Relaxed surfaces of Hf3Se2 (I4/mmm)

Miller indices refer to the conventional cell with roughly a = 3.6 Å, c = 17.4 Å. A slab's termination, or an adsorbate's site, needn't be the most stable one. Unless it was free, the lattice is the bulk crystal's, which may come from another functional.

A (001) slab with O2H added as an adsorbate (HHf6O2Se4), relaxed in RPBE with the first 6 atoms held:
13
Lattice="3.5464 3.5464 0 -3.5464 3.5464 0 0 0 20.8017" pbc="T T F"
Se 0 0 6.209
Se 0 3.546 6.209
Hf -1.773 1.773 7.326
Hf 1.773 1.773 7.326
Hf 0 0 9.151
Hf 0 3.546 9.151
Hf 1.774 5.317 11.021
Hf -1.772 5.302 11.212
Se -0.001 0.001 12.02
Se 0.003 3.549 12.019
O 1.757 1.916 13.407
O -1.756 4.293 14.3
H -1.833 4.759 15.154
